Relaxed structures from a DFT study of the aqueous oxidation of the Si-Si bond of Si(SiH3)(OH)F-SiH3 (a cluster model of silicon) by HO2⁻; 3 further explicit waters, multistep oxidation

They can include metastable forms and fragments. Learned potentials proposed many of the starting structures.

The reactants' complex (1 F, 14 H, 6 O and 3 Si atoms, charge -1, singlet), relaxed in B3LYP-D4 in a continuum of water:
24
pbc="F F F"
O -0.429 -1.009 0.058
Si -1.441 0.212 -0.155
F -2.966 -0.243 0.306
Si -1.675 0.785 -2.437
Si -0.943 2.068 1.225
O 2.124 0.596 -1.005
O 1.873 -0.817 -1.18
O -0.94 -3.362 -1.136
O 0.919 -1.191 2.328
O 2.823 0.598 1.599
H 0.972 -0.926 -0.736
H -2.737 1.808 -2.646
H -0.402 1.339 -2.972
H -2.029 -0.415 -3.247
H -2.006 3.108 1.135
H 0.341 2.698 0.816
H -0.822 1.662 2.653
H 2.442 0.642 -0.061
H -0.892 -3.177 -2.086
H -0.759 -2.485 -0.702
H 0.355 -1.147 1.498
H 0.345 -0.877 3.043
H 2.158 -0.057 1.942
H 3.687 0.19 1.76

The products' complex (1 F, 14 H, 6 O and 3 Si atoms, charge -1, singlet), relaxed in B3LYP-D4 in a continuum of water:
24
pbc="F F F"
O 0.043 0.098 0.484
Si -0.416 -1.404 0.669
F 0.006 -1.952 2.159
Si -2.725 -1.738 0.47
Si 1.322 -2.616 -1.652
O 0.343 -2.468 -0.337
O 0.791 3.627 0.245
O -1.554 2.106 -0.224
O 1.277 1.674 2.235
O 1.766 1.227 -1.274
H 0.835 1.018 1.623
H -3.173 -1.344 -0.894
H -3.105 -3.161 0.682
H -3.475 -0.91 1.453
H 0.798 -1.804 -2.778
H 1.348 -4.044 -2.042
H 2.698 -2.167 -1.327
H -0.081 3.242 0.005
H -1.006 1.306 0.02
H -1.757 1.992 -1.164
H 2.2 1.384 2.287
H 1.068 3.065 1.003
H 1.638 2.145 -0.974
H 1.16 0.724 -0.67

An intermediate (1 F, 14 H, 6 O and 3 Si atoms, charge -1, singlet), relaxed in B3LYP-D4 in a continuum of water:
24
pbc="F F F"
O -1.233 -1.107 -0.274
Si -0.021 -0.545 -1.334
F -0.985 -1.08 -2.724
Si 1.691 -2.069 -1.906
Si -0.158 1.65 -2.211
O 0.923 0.167 0.043
O 1.533 -0.825 0.926
O 0.353 2.209 1.711
O -0.711 -1.393 2.372
O -1.35 1.068 3.498
H -1.943 -1.586 -0.729
H 1.495 -3.407 -1.272
H 3.063 -1.616 -1.537
H 1.725 -2.327 -3.377
H 0.595 1.722 -3.499
H -1.574 1.993 -2.538
H 0.363 2.755 -1.357
H 0.793 -1.038 1.557
H 0.029 2.948 1.175
H 0.541 1.482 1.059
H -1.085 -1.331 1.461
H -0.99 -0.558 2.816
H -2.262 1.322 3.294
H -0.791 1.566 2.847
